Relaxed surfaces of Rh3TlO6 (Cmcm)

Miller indices refer to the conventional cell with roughly a = 9.2 Å, b = 5.3 Å, c = 12.8 Å. A slab's termination, or an adsorbate's site, needn't be the most stable one. Unless it was free, the lattice is the bulk crystal's, which may come from another functional.

A (001) slab with NH3 added as an adsorbate (H3NO24Rh12Tl4), relaxed in RPBE with the first 27 atoms held:
44
Lattice="5.3874 0 0 0.0059 9.3347 0 0 0 27.9046" pbc="T T F"
Tl 1.828 3.113 6.346
O 0.914 1.582 8.329
O 3.579 3.111 8.347
O 0.914 4.639 8.323
O 0.892 7.778 8.345
O 3.587 0.008 8.4
O 3.589 6.216 8.4
Rh 2.696 1.548 9.35
Rh 0.004 3.112 9.346
Rh 2.694 4.674 9.347
Rh 0.01 6.226 9.295
Rh 2.678 7.781 9.297
Rh 0.011 9.328 9.298
O 1.786 0.001 10.307
O 4.504 1.548 10.289
O 1.787 3.106 10.315
O 4.493 4.682 10.287
O 1.801 6.231 10.304
O 4.495 7.771 10.261
Tl 0.892 1.555 12.708
Tl 3.588 6.223 12.696
O 1.796 0.014 15.118
O 4.492 1.564 15.101
O 1.798 3.104 15.143
O 4.483 4.668 15.098
O 1.814 6.215 15.116
O 4.483 7.773 15.09
Rh 5.38 0.003 16.068
Rh 2.7 1.558 16.106
Rh 5.372 3.111 16.095
Rh 2.704 4.661 16.095
Rh 0.006 6.218 16.05
Rh 2.699 7.783 16.064
O 0.889 1.55 17.006
O 0.902 4.67 17.022
O 3.587 3.113 17.065
O 3.61 6.249 17.072
O 0.887 7.774 17.056
O 3.601 9.316 17.055
H 0.357 4.549 19.049
Tl 4.589 7.525 19.194
H 4.265 4.175 19.592
N 5.088 4.741 19.817
H 0.105 4.347 20.669
